Relaxed structures from a DFT study of La on Hf's site next to interstitial H in HfZrO4 (Pc)

They can include metastable forms and reference structures, such as a clean host or a free molecule. Learned potentials proposed many of the starting structures, and made any amorphous part.

A periodic cell (HHf23LaO96Zr24), relaxed in HSE06:
145
Lattice="-5.2703 -10.0914 5.0721 -5.2277 5.0457 -10.1443 5.2845 -5.0457 -10.1443" pbc="T T T"
Zr -0.14 -1.138 -17.806
O -1.509 -5.012 -16.544
O -1.358 0.332 -16.507
O -0.723 -1.944 -16.056
Hf -2.461 -6.281 -15.189
La 0.056 -3.813 -15.167
Hf -2.423 -1.112 -15.249
O -1.187 0.19 -13.959
O -3.845 -5.254 -13.948
O -3.799 -0.171 -13.947
O -1.308 -5.021 -13.824
O -1.816 -2.256 -13.511
O -4.535 -7.93 -13.411
O -1.881 -7.323 -13.411
O -4.501 -2.869 -13.413
O 0.808 -2.828 -13.127
Zr -2.764 -8.936 -12.685
Zr -5.381 -6.229 -12.671
Zr -2.763 -3.895 -12.679
Zr -2.76 1.191 -12.672
Zr -0.118 -6.268 -12.63
Zr 2.517 -3.855 -12.619
Zr -0.141 -1.155 -12.642
O -3.965 -10.311 -11.4
O -1.326 -9.85 -11.408
O -3.998 -5.236 -11.401
O 1.25 -5.239 -11.367
O 3.898 -4.873 -11.407
O -1.376 -4.849 -11.358
O -4.011 -0.182 -11.427
O -1.39 0.181 -11.406
O -3.312 -7.918 -10.856
O -3.321 -2.863 -10.878
O -5.932 -2.183 -10.871
O -5.916 -7.19 -10.819
O -0.684 -7.22 -10.823
O -0.696 -2.171 -10.835
O -3.314 2.164 -10.827
O 1.989 -2.907 -10.725
Hf -5.059 -8.911 -10.15
Hf 0.242 -8.906 -10.151
Hf -2.438 -1.2 -10.156
Hf -5.077 1.172 -10.153
Hf -2.357 -11.097 -10.103
Hf -2.432 -6.217 -10.125
Hf 2.818 -6.214 -10.145
Hf -5.057 -3.873 -10.139
Hf 0.193 -3.872 -10.135
O -3.809 -10.252 -8.864
O -1.174 -9.866 -8.867
O -3.811 -5.224 -8.874
O 1.427 -5.235 -8.861
O -6.434 -4.867 -8.877
O -1.189 -4.854 -8.855
O 4.041 -4.836 -8.908
O -3.84 -0.202 -8.943
O -6.437 0.18 -8.881
O -1.196 0.171 -8.891
O -1.896 -12.254 -8.353
O 3.345 -7.229 -8.371
O -7.153 -2.209 -8.365
O -4.548 -7.919 -8.321
O 0.714 -7.914 -8.337
O -7.177 -7.208 -8.319
O -1.923 -7.201 -8.307
O -4.537 -2.883 -8.326
O 0.683 -2.866 -8.302
O -1.931 -2.156 -8.314
O -4.532 2.156 -8.275
Zr -2.762 1.105 -7.735
Zr -0.144 -11.286 -7.598
Zr -2.774 -8.883 -7.571
Zr 2.464 -8.916 -7.613
Zr -5.394 -6.226 -7.606
Zr -0.14 -6.217 -7.604
Zr -8.01 -3.882 -7.612
Zr -2.768 -3.86 -7.588
Zr 2.468 -3.836 -7.625
Zr -5.405 -1.203 -7.592
Zr -0.139 -1.177 -7.589
O -3.908 -0.272 -6.417
O -4.023 -10.276 -6.313
O 1.178 -10.272 -6.326
O -1.411 -9.91 -6.331
O -9.267 -5.254 -6.346
O -4.016 -5.245 -6.33
O 1.24 -5.218 -6.33
O -6.641 -4.866 -6.328
O -1.379 -4.849 -6.323
O -1.378 0.266 -6.326
O -0.709 -12.288 -5.796
O -3.334 -7.904 -5.77
O 1.95 -7.907 -5.793
O -5.96 -7.245 -5.799
O -0.701 -7.23 -5.796
O -8.599 -2.891 -5.804
O 1.912 -2.843 -5.783
O -5.95 -2.203 -5.771
O -0.707 -2.156 -5.785
O -3.105 2.203 -5.778
O -3.316 -2.9 -5.745
H -2.394 1.644 -5.434
Hf 0.185 -13.977 -5.091
Hf -2.442 -11.261 -5.051
Hf -5.067 -8.913 -5.062
Hf 0.182 -8.914 -5.071
Hf -7.684 -6.234 -5.069
Hf -2.431 -6.211 -5.068
Hf -5.07 -3.887 -5.054
Hf 0.185 -3.852 -5.065
Hf -2.456 -1.174 -5.068
O -3.835 -10.276 -3.799
O -1.204 -9.898 -3.805
O -9.089 -5.234 -3.827
O -3.818 -5.248 -3.802
O -6.446 -4.91 -3.802
O -1.191 -4.868 -3.807
O -1.189 0.2 -3.819
O -3.768 -0.236 -3.717
O -4.551 -7.93 -3.253
O -7.163 -7.247 -3.264
O -1.916 -7.223 -3.265
O 0.708 -2.867 -3.254
O -1.902 -2.193 -3.261
O -1.929 -12.227 -3.218
O -4.555 -2.904 -3.235
Zr -2.769 -8.915 -2.536
Zr -5.392 -6.244 -2.52
Zr -0.144 -6.231 -2.538
Zr -2.77 -3.873 -2.544
Zr -0.159 -1.176 -2.544
O -4.021 -10.274 -1.262
O -1.396 -9.893 -1.26
O -4.003 -5.236 -1.263
O -1.394 -4.854 -1.263
O -3.324 -7.905 -0.727
O -5.921 -7.17 -0.661
O -3.343 -2.856 -0.732
O -0.713 -2.176 -0.713
Hf -2.445 -11.267 0
Hf -5.039 -8.903 0.008
Hf -2.438 -6.221 0.001
O -3.831 -10.27 1.257
O -3.841 -5.236 1.265
O -4.549 -7.923 1.827

A periodic cell (HHf23LaO96Zr24, charge -2), relaxed in HSE06:
145
Lattice="-5.2703 -10.0914 5.0721 -5.2277 5.0457 -10.1443 5.2845 -5.0457 -10.1443" pbc="T T T"
Zr -0.115 -1.186 -17.767
O -1.379 -4.853 -16.475
O -1.381 0.204 -16.52
O -0.694 -2.176 -15.958
Hf -2.416 -6.208 -15.212
Hf 0.195 -3.862 -15.234
Hf -2.417 -1.143 -15.225
H -2.865 1.413 -14.716
O -1.178 -4.86 -13.96
O -3.785 -5.23 -13.944
O -3.918 -0.364 -13.911
O -1.125 0.124 -13.947
O -4.483 -7.916 -13.433
O -1.889 -7.225 -13.41
O 0.722 -2.872 -13.44
O -1.908 -2.186 -13.428
O -4.565 -2.936 -13.347
Zr -2.742 -8.921 -12.682
Zr -5.367 -6.219 -12.686
Zr -0.135 -6.234 -12.7
Zr 2.494 -3.862 -12.721
Zr -2.761 -3.845 -12.665
Zr -0.118 -1.195 -12.666
Zr -2.774 1.131 -12.72
O -4.001 -10.301 -11.408
O -1.368 -9.9 -11.398
O -3.973 -5.272 -11.387
O 1.272 -5.262 -11.446
O -1.384 -4.89 -11.433
O 3.879 -4.849 -11.421
O -4.001 -0.192 -11.396
O -1.37 0.189 -11.399
O -5.844 -7.339 -10.981
O 1.937 -2.854 -10.976
O -0.669 -7.225 -10.857
O -0.741 -2.229 -10.945
O -3.259 -7.952 -10.841
O -3.317 -2.868 -10.84
O -5.935 -2.165 -10.798
O -3.317 2.156 -10.813
Hf -5.027 -8.951 -10.156
Hf 2.842 -6.237 -10.176
Hf 0.188 -3.899 -10.242
Hf -2.424 -11.264 -10.148
Hf 0.201 -8.918 -10.143
Hf -2.428 -6.231 -10.142
Hf -5.063 -3.898 -10.134
Hf -2.397 -1.17 -10.122
Hf -5.035 1.171 -10.131
O -3.787 -10.283 -8.865
O -1.18 -9.896 -8.877
O 1.428 -5.25 -8.923
O -3.79 -5.227 -8.865
O -1.168 -4.869 -8.902
O 4.084 -4.89 -8.921
O -3.792 -0.192 -8.87
O -1.147 0.141 -8.853
O -6.427 0.191 -8.864
O -6.387 -4.814 -8.777
O 0.746 -2.805 -8.66
O -1.9 -12.264 -8.362
O -4.537 -7.909 -8.357
O 0.708 -7.914 -8.317
O -1.906 -7.214 -8.316
O 3.332 -7.213 -8.342
O -4.515 -2.855 -8.32
O -7.172 -2.15 -8.294
O -1.869 -2.201 -8.303
O -4.548 2.159 -8.309
O -7.12 -7.207 -7.943
Zr 2.442 -3.889 -7.719
Zr -0.147 -11.248 -7.595
Zr -2.781 -8.901 -7.594
Zr 2.486 -8.891 -7.591
Zr -0.149 -6.228 -7.607
Zr -8.019 -3.853 -7.579
Zr -2.766 -3.865 -7.601
Zr -5.393 -1.188 -7.604
Zr -2.739 1.153 -7.593
Zr -5.375 -6.23 -7.53
Zr -0.055 -1.349 -7.478
O 1.429 -2.694 -6.389
O -4.032 -10.276 -6.317
O 1.226 -10.264 -6.321
O -1.414 -9.902 -6.331
O 1.282 -5.25 -6.346
O -9.273 -5.236 -6.291
O -3.995 -5.217 -6.307
O -1.365 -4.86 -6.342
O -6.642 -4.837 -6.276
O -4.048 -0.178 -6.338
O -1.445 0.155 -6.309
O -0.702 -12.278 -5.806
O -3.325 -7.89 -5.805
O 1.923 -7.9 -5.77
O -0.698 -7.227 -5.778
O -3.365 -2.856 -5.791
O -8.584 -2.848 -5.789
O -5.96 -2.172 -5.772
O -3.333 2.18 -5.776
O -0.795 -2.208 -5.67
O -5.88 -7.178 -5.623
Hf 0.198 -13.951 -5.063
Hf -2.46 -11.281 -5.071
Hf -7.69 -6.253 -5.069
Hf -2.433 -6.207 -5.064
Hf -5.081 -3.87 -5.058
Hf -2.483 -1.175 -5.057
Hf -5.063 -8.935 -5.008
Hf 0.178 -8.915 -5.05
Hf 0.279 -3.896 -5.035
O -3.766 -10.255 -3.788
O -1.189 -9.938 -3.834
O -9.073 -5.243 -3.792
O -3.83 -5.225 -3.801
O -6.46 -4.854 -3.778
O -1.223 -4.833 -3.802
O -3.874 -0.184 -3.82
O -1.253 0.21 -3.809
O -1.886 -12.308 -3.317
O -1.928 -7.216 -3.26
O -4.557 -2.881 -3.251
O 0.689 -2.828 -3.263
O -4.532 -7.901 -3.24
O -7.192 -7.223 -3.227
O -1.97 -2.129 -3.189
Zr -2.773 -8.914 -2.492
Zr -5.406 -6.225 -2.546
Zr -0.181 -6.248 -2.508
Zr -2.774 -3.867 -2.53
Zr -0.182 -1.134 -2.521
O -4.158 -10.117 -1.3
O -1.306 -9.834 -1.308
O -4.036 -5.233 -1.259
O -1.406 -4.86 -1.253
O -3.333 -7.882 -0.678
O -5.984 -7.214 -0.735
O -3.338 -2.88 -0.699
O -0.709 -2.187 -0.704
Hf -5.122 -8.872 0.025
Hf -2.453 -6.211 0.029
La -2.563 -11.448 0.07
O -3.829 -5.194 1.275
O -3.976 -10.156 1.376
O -4.553 -7.83 1.81

A periodic cell (HHf23LaO96Zr24), relaxed in DD-r2SCAN (20.5% exact exchange):
145
Lattice="-5.2573 -10.0683 5.0593 -5.2122 5.0342 -10.1186 5.2723 -5.0342 -10.1186" pbc="T T T"
Zr -0.135 -1.131 -17.763
O -1.499 -5.004 -16.508
O -1.344 0.34 -16.472
O -0.705 -1.918 -15.998
Hf -2.453 -6.265 -15.153
Hf -2.416 -1.105 -15.213
La 0.056 -3.802 -15.137
O -3.839 -5.25 -13.917
O -3.794 -0.179 -13.916
O -1.192 0.2 -13.929
O -1.31 -5.004 -13.797
O -1.816 -2.24 -13.469
O -4.528 -7.924 -13.368
O -1.882 -7.294 -13.367
O -4.494 -2.873 -13.371
O 0.794 -2.84 -13.073
Zr -2.752 -8.919 -12.657
Zr -0.114 -6.251 -12.603
Zr -5.363 -6.214 -12.64
Zr -2.753 -3.886 -12.649
Zr 2.514 -3.85 -12.587
Zr -0.138 -1.151 -12.614
Zr -2.749 1.187 -12.641
O -3.943 -10.29 -11.376
O -1.313 -9.825 -11.382
O -3.977 -5.228 -11.374
O 3.899 -4.861 -11.38
O -3.989 -0.186 -11.399
O -1.375 0.184 -11.379
O 1.258 -5.233 -11.34
O -1.362 -4.835 -11.334
O -3.297 -7.905 -10.817
O -5.893 -7.169 -10.777
O -0.676 -7.199 -10.784
O -3.306 -2.861 -10.838
O -5.911 -2.175 -10.832
O -0.688 -2.161 -10.793
O -3.298 2.152 -10.783
O 1.992 -2.907 -10.682
Hf -2.35 -11.07 -10.083
Hf -5.045 -8.893 -10.127
Hf 0.242 -8.888 -10.128
Hf -2.424 -6.202 -10.103
Hf 2.813 -6.199 -10.121
Hf -5.043 -3.867 -10.115
Hf 0.194 -3.865 -10.114
Hf -2.43 -1.194 -10.131
Hf -5.062 1.166 -10.128
O -1.178 -9.835 -8.85
O -3.807 -5.221 -8.857
O -6.423 -4.849 -8.86
O 4.024 -4.818 -8.891
O -3.837 -0.208 -8.922
O -6.428 0.187 -8.865
O -1.197 0.177 -8.876
O -3.807 -10.24 -8.848
O 1.417 -5.232 -8.845
O -1.193 -4.835 -8.839
O -1.9 -12.216 -8.325
O -4.543 -7.916 -8.29
O 0.704 -7.908 -8.307
O -7.166 -7.179 -8.287
O -1.926 -7.174 -8.277
O 3.329 -7.2 -8.336
O -4.531 -2.888 -8.296
O 0.673 -2.872 -8.272
O -7.14 -2.195 -8.338
O -1.934 -2.14 -8.284
O -4.53 2.139 -8.238
Zr -2.753 1.103 -7.714
Zr -0.141 -11.259 -7.582
Zr -2.764 -8.866 -7.555
Zr 2.459 -8.899 -7.599
Zr -5.376 -6.211 -7.59
Zr -0.138 -6.202 -7.589
Zr -7.986 -3.876 -7.595
Zr -2.757 -3.854 -7.572
Zr 2.463 -3.828 -7.612
Zr -5.389 -1.2 -7.577
Zr -0.136 -1.173 -7.574
O -3.886 -0.278 -6.402
O -4.001 -10.259 -6.3
O 1.183 -10.253 -6.311
O -1.398 -9.884 -6.317
O -9.232 -5.249 -6.332
O -3.995 -5.238 -6.317
O 1.245 -5.209 -6.317
O -6.613 -4.852 -6.315
O -1.366 -4.836 -6.31
O -1.362 0.266 -6.315
O -0.702 -12.257 -5.771
O 1.956 -7.895 -5.766
O -5.938 -7.225 -5.773
O -0.692 -7.21 -5.77
O -8.571 -2.891 -5.779
O 1.912 -2.842 -5.757
O -0.699 -2.148 -5.758
O -3.09 2.195 -5.755
O -3.319 -7.892 -5.744
O -3.301 -2.9 -5.718
O -5.929 -2.195 -5.745
H -2.387 1.64 -5.4
Hf 0.186 -13.949 -5.081
Hf -5.052 -8.897 -5.053
Hf 0.184 -8.897 -5.061
Hf -7.663 -6.217 -5.059
Hf -2.424 -6.196 -5.058
Hf 0.185 -3.846 -5.055
Hf -2.448 -1.172 -5.057
Hf -2.434 -11.234 -5.041
Hf -5.055 -3.881 -5.044
O -3.831 -10.261 -3.795
O -1.206 -9.869 -3.802
O -9.071 -5.229 -3.824
O -3.814 -5.245 -3.798
O -6.436 -4.891 -3.798
O -1.195 -4.85 -3.803
O -1.194 0.208 -3.816
O -3.764 -0.244 -3.713
O -1.932 -12.187 -3.199
O -4.547 -7.925 -3.236
O -7.152 -7.219 -3.244
O -1.918 -7.196 -3.249
O -4.55 -2.91 -3.217
O 0.698 -2.873 -3.236
O -1.903 -2.178 -3.242
Zr -2.76 -8.896 -2.533
Zr -5.376 -6.229 -2.516
Zr -0.142 -6.215 -2.534
Zr -2.761 -3.867 -2.541
Zr -0.156 -1.173 -2.541
O -4.001 -10.256 -1.262
O -1.383 -9.867 -1.259
O -3.984 -5.229 -1.262
O -1.381 -4.84 -1.263
O -3.312 -7.891 -0.715
O -3.328 -2.856 -0.716
O -0.705 -2.167 -0.696
O -5.901 -7.15 -0.647
Hf -2.439 -11.24 -0.003
Hf -5.025 -8.886 0.004
Hf -2.432 -6.205 -0.003
O -3.83 -10.255 1.248
O -3.84 -5.235 1.256
O -4.546 -7.918 1.831

A periodic cell (HHf23LaO96Zr24, charge -2), relaxed in DD-r2SCAN (20.5% exact exchange):
145
Lattice="-5.2573 -10.0683 5.0593 -5.2122 5.0342 -10.1186 5.2723 -5.0342 -10.1186" pbc="T T T"
Zr -0.111 -1.183 -17.723
O -1.368 0.208 -16.476
O -1.365 -4.839 -16.434
O -0.686 -2.168 -15.906
Hf -2.408 -6.193 -15.175
Hf 0.196 -3.856 -15.197
Hf -2.407 -1.141 -15.185
H -2.852 1.416 -14.671
O -3.782 -5.226 -13.914
O -1.181 -4.842 -13.928
O -3.908 -0.366 -13.883
O -1.122 0.127 -13.912
O -4.477 -7.91 -13.39
O -1.892 -7.198 -13.366
O 0.714 -2.878 -13.396
O -1.908 -2.171 -13.384
O -4.558 -2.938 -13.305
Zr -2.733 -8.903 -12.651
Zr -5.35 -6.205 -12.657
Zr -0.132 -6.22 -12.669
Zr 2.491 -3.855 -12.689
Zr -2.762 1.128 -12.684
Zr -2.75 -3.84 -12.635
Zr -0.113 -1.192 -12.634
O -3.981 -10.283 -11.381
O -1.354 -9.874 -11.371
O -3.953 -5.263 -11.36
O 1.279 -5.255 -11.418
O -1.372 -4.878 -11.405
O 3.879 -4.833 -11.391
O -3.979 -0.197 -11.367
O -1.355 0.193 -11.368
O -5.814 -7.318 -10.941
O 1.937 -2.851 -10.938
O -0.736 -2.222 -10.908
O -3.242 -7.942 -10.798
O -0.661 -7.205 -10.815
O -3.303 -2.865 -10.8
O -5.913 -2.156 -10.757
O -3.302 2.143 -10.765
Hf 2.835 -6.222 -10.152
Hf 0.188 -3.893 -10.219
Hf -2.415 -11.237 -10.124
Hf -5.012 -8.937 -10.13
Hf 0.201 -8.901 -10.118
Hf -2.421 -6.217 -10.117
Hf -5.047 -3.891 -10.108
Hf -2.39 -1.165 -10.097
Hf -5.022 1.164 -10.105
O -1.183 -9.866 -8.858
O 1.417 -5.248 -8.905
O -1.171 -4.851 -8.883
O 4.066 -4.871 -8.901
O -3.79 -0.201 -8.851
O -3.781 -10.268 -8.845
O -3.787 -5.224 -8.846
O -6.374 -4.795 -8.759
O -1.151 0.149 -8.833
O -6.418 0.198 -8.844
O 0.739 -2.808 -8.636
O -1.9 -12.225 -8.331
O -4.535 -7.903 -8.324
O 0.699 -7.909 -8.285
O -1.909 -7.187 -8.284
O 3.315 -7.185 -8.31
O -4.507 -2.86 -8.287
O -1.869 -2.184 -8.271
O -7.159 -2.134 -8.262
O -4.544 2.14 -8.274
O -7.116 -7.173 -7.897
Zr 2.436 -3.884 -7.702
Zr -0.145 -11.221 -7.576
Zr -2.771 -8.883 -7.576
Zr 2.482 -8.873 -7.574
Zr -0.146 -6.212 -7.589
Zr -2.755 -3.858 -7.583
Zr -7.996 -3.847 -7.562
Zr -5.376 -1.184 -7.586
Zr -2.73 1.15 -7.576
Zr -5.356 -6.213 -7.51
Zr -0.051 -1.344 -7.461
O 1.419 -2.694 -6.372
O -4.012 -10.256 -6.3
O 1.232 -10.245 -6.305
O -1.401 -9.876 -6.315
O -9.239 -5.23 -6.278
O -3.973 -5.208 -6.292
O 1.287 -5.242 -6.331
O -6.613 -4.82 -6.262
O -1.349 -4.842 -6.324
O -4.028 -0.181 -6.322
O -1.432 0.158 -6.294
O -0.696 -12.246 -5.777
O -3.312 -7.877 -5.777
O -0.692 -7.206 -5.751
O -3.35 -2.854 -5.763
O -8.557 -2.847 -5.763
O 1.922 -7.887 -5.743
O -5.939 -2.162 -5.742
O -3.319 2.17 -5.747
O -5.857 -7.156 -5.593
O -0.787 -2.195 -5.635
Hf 0.199 -13.923 -5.053
Hf -2.453 -11.254 -5.058
Hf -7.669 -6.237 -5.061
Hf -2.425 -6.192 -5.051
Hf -5.049 -8.916 -4.997
Hf 0.177 -8.897 -5.039
Hf -5.065 -3.863 -5.046
Hf 0.274 -3.89 -5.023
Hf -2.476 -1.169 -5.045
O -3.766 -10.242 -3.779
O -1.196 -9.906 -3.826
O -9.056 -5.24 -3.788
O -3.826 -5.22 -3.795
O -6.45 -4.837 -3.774
O -1.226 -4.816 -3.795
O -3.872 -0.191 -3.813
O -1.256 0.215 -3.803
O -1.889 -12.268 -3.295
O -4.526 -7.894 -3.222
O -7.182 -7.195 -3.209
O -1.931 -7.189 -3.241
O -4.553 -2.887 -3.23
O 0.678 -2.837 -3.24
O -1.976 -2.113 -3.167
Zr -2.765 -8.895 -2.488
Zr -5.391 -6.21 -2.543
Zr -0.177 -6.235 -2.5
Zr -2.766 -3.861 -2.523
Zr -0.181 -1.134 -2.516
O -4.142 -10.094 -1.297
O -1.294 -9.807 -1.306
O -4.016 -5.226 -1.256
O -1.393 -4.845 -1.249
O -3.32 -7.869 -0.663
O -5.964 -7.193 -0.722
O -3.326 -2.88 -0.682
O -0.703 -2.179 -0.687
Hf -5.11 -8.855 0.024
Hf -2.447 -6.196 0.028
La -2.556 -11.424 0.067
O -3.828 -5.191 1.268
O -3.973 -10.139 1.368
O -4.55 -7.825 1.817

A periodic cell (HHf23LaO96Zr24), relaxed in r2SCAN:
145
Lattice="-5.2808 -10.1022 5.078 -5.2348 5.0511 -10.1561 5.2962 -5.0511 -10.1561" pbc="T T T"
Zr -0.135 -1.137 -17.832
O -1.508 -5.021 -16.566
O -1.352 0.342 -16.529
O -0.71 -1.929 -16.058
Hf -2.424 -1.108 -15.273
Hf -2.462 -6.287 -15.211
La 0.06 -3.816 -15.193
O -3.85 -5.27 -13.968
O -3.806 -0.182 -13.968
O -1.192 0.203 -13.982
O -1.31 -5.02 -13.846
O -1.828 -2.245 -13.52
O -4.552 -7.954 -13.418
O -1.894 -7.317 -13.416
O -4.518 -2.886 -13.421
O 0.795 -2.851 -13.12
Zr -2.764 -8.951 -12.707
Zr -0.113 -6.273 -12.65
Zr -5.384 -6.236 -12.689
Zr -2.764 -3.899 -12.698
Zr -0.138 -1.153 -12.662
Zr -2.759 1.191 -12.692
Zr 2.528 -3.862 -12.637
O -3.962 -10.326 -11.414
O -1.319 -9.855 -11.422
O -3.998 -5.246 -11.412
O 1.261 -5.25 -11.379
O -1.371 -4.85 -11.371
O 3.914 -4.877 -11.42
O -4.009 -0.187 -11.439
O -1.384 0.184 -11.419
O -3.311 -7.928 -10.855
O -3.321 -2.868 -10.876
O -5.937 -2.185 -10.87
O -5.919 -7.195 -10.814
O -0.678 -7.225 -10.82
O -0.691 -2.171 -10.831
O -3.313 2.162 -10.822
O 2 -2.913 -10.718
Hf -5.065 -8.923 -10.167
Hf 0.246 -8.918 -10.167
Hf 2.827 -6.22 -10.162
Hf -5.064 -3.88 -10.155
Hf 0.196 -3.878 -10.154
Hf -2.439 -1.198 -10.171
Hf -5.082 1.169 -10.169
Hf -2.358 -11.103 -10.122
Hf -2.433 -6.222 -10.143
O -3.851 -0.213 -8.956
O -3.82 -10.277 -8.879
O -1.179 -9.866 -8.882
O 1.427 -5.253 -8.878
O -3.819 -5.24 -8.889
O -6.446 -4.863 -8.893
O -1.193 -4.849 -8.871
O 4.045 -4.831 -8.925
O -6.452 0.191 -8.897
O -1.197 0.18 -8.91
O -1.911 -12.255 -8.356
O 3.34 -7.221 -8.368
O -7.176 -2.2 -8.369
O -4.567 -7.945 -8.321
O 0.704 -7.938 -8.337
O -7.201 -7.201 -8.318
O -1.937 -7.197 -8.308
O -4.555 -2.901 -8.326
O 0.673 -2.884 -8.303
O -1.946 -2.145 -8.315
O -4.553 2.144 -8.27
Zr -2.764 1.106 -7.747
Zr -0.141 -11.297 -7.613
Zr -2.775 -8.896 -7.585
Zr 2.471 -8.928 -7.628
Zr -5.399 -6.232 -7.621
Zr -0.137 -6.223 -7.619
Zr -8.02 -3.89 -7.626
Zr -2.768 -3.866 -7.602
Zr 2.475 -3.842 -7.643
Zr -5.411 -1.203 -7.607
Zr -0.135 -1.176 -7.604
O -9.275 -5.267 -6.352
O -3.903 -0.283 -6.424
O -4.021 -10.295 -6.318
O 1.186 -10.289 -6.331
O -1.407 -9.917 -6.337
O -4.016 -5.256 -6.337
O 1.249 -5.227 -6.338
O -6.645 -4.867 -6.335
O -1.375 -4.851 -6.33
O -1.371 0.27 -6.335
O -0.705 -12.302 -5.79
O -3.334 -7.916 -5.763
O 1.963 -7.918 -5.786
O -5.965 -7.252 -5.793
O -0.696 -7.237 -5.789
O -8.608 -2.898 -5.798
O 1.921 -2.848 -5.776
O -5.954 -2.204 -5.762
O -0.702 -2.158 -5.778
O -3.105 2.208 -5.777
O -3.315 -2.908 -5.735
H -2.395 1.646 -5.427
Hf 0.188 -13.996 -5.103
Hf -2.442 -11.272 -5.061
Hf -5.072 -8.926 -5.074
Hf 0.186 -8.926 -5.082
Hf -7.695 -6.239 -5.08
Hf -2.433 -6.216 -5.079
Hf -5.076 -3.895 -5.066
Hf 0.188 -3.859 -5.077
Hf -2.457 -1.175 -5.079
O -3.842 -10.298 -3.808
O -1.206 -9.9 -3.815
O -9.107 -5.25 -3.839
O -3.827 -5.266 -3.811
O -6.46 -4.905 -3.812
O -1.195 -4.864 -3.817
O -1.194 0.211 -3.829
O -3.776 -0.247 -3.727
O -7.186 -7.24 -3.257
O -1.93 -7.218 -3.261
O -1.915 -2.183 -3.253
O -1.943 -12.226 -3.21
O -4.571 -7.954 -3.249
O -4.574 -2.923 -3.23
O 0.697 -2.885 -3.25
Zr -2.773 -3.881 -2.553
Zr -0.156 -1.176 -2.554
Zr -2.771 -8.926 -2.544
Zr -5.398 -6.251 -2.528
Zr -0.142 -6.236 -2.547
O -4.022 -10.29 -1.263
O -1.392 -9.9 -1.26
O -4.004 -5.247 -1.263
O -1.39 -4.856 -1.264
O -3.327 -7.915 -0.715
O -3.344 -2.863 -0.717
O -0.709 -2.177 -0.696
O -5.927 -7.174 -0.646
Hf -2.448 -11.278 -0.005
Hf -5.047 -8.915 0.002
Hf -2.441 -6.226 -0.004
O -3.842 -10.292 1.252
O -3.852 -5.255 1.262
O -4.57 -7.947 1.838
